Relaxed structures: ZrS2Br2

The amount of Sb in a sheet of ZrS2Br2 was varied, by putting it in place of one S atom (site 1 of 2) in cells of 30 and 10 atoms. In each cell the atoms and the in-plane lattice relaxed.

A sheet of ZrS2Br2, relaxed in r2SCAN+rVV10:
10
Lattice="-3.3758 -6.0308 0 6.7516 0 0 0 0 17.043" pbc="T T F"
S 0.169 0 6.536
Br 1.214 -3.527 6.914
Br 4.59 -2.504 6.914
S 1.811 0 7.777
Zr 3.376 -4.329 8.522
Zr 0 -1.702 8.522
S 4.94 0 9.266
Br -1.214 -3.527 10.129
Br 2.162 -2.504 10.129
S 6.583 0 10.507

Sb substituting for S (site 1 of 2) in a sheet of ZrS2Br2, 8.33% Sb, spin-polarized, relaxed in HSE06:
30
Lattice="-10.2755 -6.1254 0 10.2755 -6.1254 0 0 0 17.043" pbc="T T F"
Sb -10.26 -6.125 6.057
S -3.303 -6.125 6.644
S 3.651 -6.125 6.601
Br -2.147 -9.505 6.913
Br 1.324 -8.598 6.911
Br 1.324 -3.652 6.911
Br -2.147 -2.745 6.913
Br -5.59 -8.686 7.002
Br -5.59 -3.565 7.002
S -8.579 -6.125 7.749
S -1.663 -6.125 7.87
S 5.275 -6.125 7.852
Zr 0.035 -10.414 8.454
Zr 0.035 -1.837 8.454
Zr -3.452 -7.831 8.612
Zr 3.459 -7.83 8.567
Zr -3.452 -4.419 8.612
Zr 3.459 -4.421 8.567
S 8.565 -6.125 8.921
S 1.662 -6.125 9.297
S -5.241 -6.125 9.367
Br 2.159 -9.664 10.11
Br 2.159 -2.587 10.11
Br -1.29 -8.727 10.158
Br 5.588 -8.684 10.183
Br 5.588 -3.567 10.183
Br -1.29 -3.523 10.158
S 10.023 -6.125 10.344
S 3.291 -6.125 10.54
S -3.59 -6.125 10.587

Sb substituting for S (site 1 of 2) in a sheet of ZrS2Br2, 8.33% Sb, spin-polarized, relaxed in PBEsol:
30
Lattice="-10.0687 -6.0636 0 10.0687 -6.0636 0 0 0 17.043" pbc="T T F"
Sb 0 0 6.086
S -3.222 -6.064 6.644
S 3.59 -6.064 6.588
Br -2.12 -9.425 6.916
Br 1.276 -8.49 6.909
Br 1.276 -3.637 6.909
Br -2.12 -2.702 6.916
Br -5.502 -8.569 7.006
Br -5.502 -3.558 7.006
S -8.359 -6.064 7.764
S -1.58 -6.064 7.887
S 5.219 -6.064 7.856
Zr 0.034 -10.3 8.459
Zr 0.034 -1.827 8.459
Zr -3.386 -7.754 8.615
Zr 3.39 -7.753 8.558
Zr -3.386 -4.373 8.615
Zr 3.39 -4.375 8.558
S 8.346 -6.064 8.929
S 1.578 -6.064 9.271
S -5.189 -6.064 9.354
Br 2.14 -9.586 10.103
Br 2.14 -2.542 10.103
Br -1.242 -8.615 10.16
Br 5.502 -8.565 10.172
Br 5.502 -3.563 10.172
Br -1.242 -3.512 10.16
S 9.823 -6.064 10.347
S 3.21 -6.064 10.534
S -3.533 -6.064 10.592

Sb substituting for S (site 1 of 2) in a sheet of ZrS2Br2, 8.33% Sb, spin-polarized, relaxed in r2SCAN:
30
Lattice="-10.2489 -6.1465 0 10.2489 -6.1465 0 0 0 17.043" pbc="T T F"
Sb -10.217 -6.147 6.048
S -3.296 -6.147 6.626
S 3.64 -6.147 6.589
Br -2.173 -9.563 6.91
Br 1.286 -8.607 6.914
Br 1.286 -3.686 6.914
Br -2.173 -2.73 6.91
Br -5.608 -8.701 6.996
Br -5.608 -3.592 6.996
S -8.533 -6.147 7.75
S -1.643 -6.147 7.848
S 5.278 -6.147 7.835
Zr 0.035 -10.452 8.457
Zr 0.035 -1.841 8.457
Zr -3.444 -7.859 8.605
Zr 3.45 -7.857 8.566
Zr -3.444 -4.434 8.605
Zr 3.45 -4.436 8.566
S 8.526 -6.147 8.954
S 1.643 -6.147 9.315
S -5.246 -6.147 9.372
Br 2.179 -9.71 10.114
Br 2.179 -2.583 10.114
Br -1.258 -8.735 10.157
Br 5.604 -8.7 10.18
Br -1.258 -3.558 10.157
Br 5.604 -3.593 10.18
S 10.006 -6.147 10.364
S -3.583 -6.147 10.59
S 3.287 -6.147 10.552

Sb substituting for S (site 1 of 2) in a sheet of ZrS2Br2, 8.33% Sb, spin-polarized, relaxed in HISS:
30
Lattice="-10.2223 -6.1133 0 10.2223 -6.1133 0 0 0 17.043" pbc="T T F"
Sb -10.193 -6.113 6.057
S 3.639 -6.113 6.61
S -3.279 -6.113 6.654
Br -2.139 -9.485 6.919
Br 1.315 -8.583 6.916
Br 1.315 -3.644 6.916
Br -2.139 -2.742 6.919
Br -5.563 -8.67 7.008
Br -5.563 -3.557 7.008
S -8.529 -6.113 7.749
S -1.649 -6.113 7.87
S 5.252 -6.113 7.852
Zr 0.034 -10.399 8.452
Zr 0.034 -1.828 8.452
Zr -3.434 -7.813 8.613
Zr 3.44 -7.812 8.567
Zr -3.434 -4.414 8.613
Zr 3.44 -4.415 8.567
S 8.515 -6.113 8.92
S 1.648 -6.113 9.297
S -5.218 -6.113 9.369
Br 2.149 -9.645 10.103
Br 2.149 -2.582 10.103
Br -1.281 -8.715 10.153
Br 5.559 -8.672 10.18
Br 5.559 -3.555 10.18
Br -1.281 -3.511 10.153
S 9.963 -6.113 10.335
S 3.267 -6.113 10.532
S -3.577 -6.113 10.579

Sb substituting for S (site 1 of 2) in a sheet of ZrS2Br2, 25% Sb, spin-polarized, relaxed in HSE06:
10
Lattice="-3.4545 -6.3056 0 6.9091 0 0 0 0 17.043" pbc="T T F"
Sb 0.056 0 6.207
Br 1.352 -3.569 6.982
Br 4.807 -2.737 6.982
S 1.717 0 7.915
Zr 3.494 -4.463 8.59
Zr 0.04 -1.843 8.59
S 5.202 0 9.053
Br -1.299 -3.615 10.207
Br 2.155 -2.691 10.207
S 6.658 0 10.483

Sb substituting for S (site 1 of 2) in a sheet of ZrS2Br2, 25% Sb, spin-polarized, relaxed in PBEsol:
10
Lattice="-3.3815 -6.2391 0 6.7629 0 0 0 0 17.043" pbc="T T F"
Sb 0.047 0 6.218
Br 1.294 -3.564 6.981
Br 4.675 -2.675 6.981
S 1.73 0 7.916
Zr 3.416 -4.413 8.588
Zr 0.035 -1.827 8.588
S 5.042 0 9.071
Br -1.241 -3.608 10.195
Br 2.141 -2.631 10.195
S 6.53 0 10.483

Sb substituting for S (site 1 of 2) in a sheet of ZrS2Br2, 25% Sb, spin-polarized, relaxed in r2SCAN:
10
Lattice="-3.4375 -6.3261 0 6.875 0 0 0 0 17.043" pbc="T T F"
Sb 0.064 0 6.184
Br 1.29 -3.623 6.984
Br 4.728 -2.703 6.984
S 1.733 0 7.896
Zr 3.476 -4.482 8.585
Zr 0.039 -1.844 8.585
S 5.159 0 9.097
Br -1.256 -3.65 10.199
Br 2.181 -2.676 10.199
S 6.649 0 10.5

Sb substituting for S (site 1 of 2) in a sheet of ZrS2Br2, 25% Sb, spin-polarized, relaxed in r2SCAN+rVV10:
10
Lattice="-3.3936 -6.2923 0 6.7872 0 0 0 0 17.043" pbc="T T F"
Sb 0.071 0 6.18
Br 1.245 -3.629 6.987
Br 4.639 -2.663 6.987
S 1.741 0 7.891
Zr 3.431 -4.463 8.583
Zr 0.037 -1.829 8.583
S 5.064 0 9.114
Br -1.218 -3.65 10.193
Br 2.176 -2.642 10.193
S 6.57 0 10.503

Sb substituting for S (site 1 of 2) in a sheet of ZrS2Br2, 25% Sb, spin-polarized, relaxed in HISS:
10
Lattice="-3.4387 -6.2937 0 6.8774 0 0 0 0 17.043" pbc="T T F"
Sb 0.074 0 6.208
Br 1.343 -3.561 6.988
Br 4.782 -2.733 6.988
S 1.713 0 7.918
Zr 3.478 -4.46 8.59
Zr 0.039 -1.834 8.59
S 5.175 0 9.05
Br -1.295 -3.603 10.203
Br 2.144 -2.691 10.203
S 6.618 0 10.476
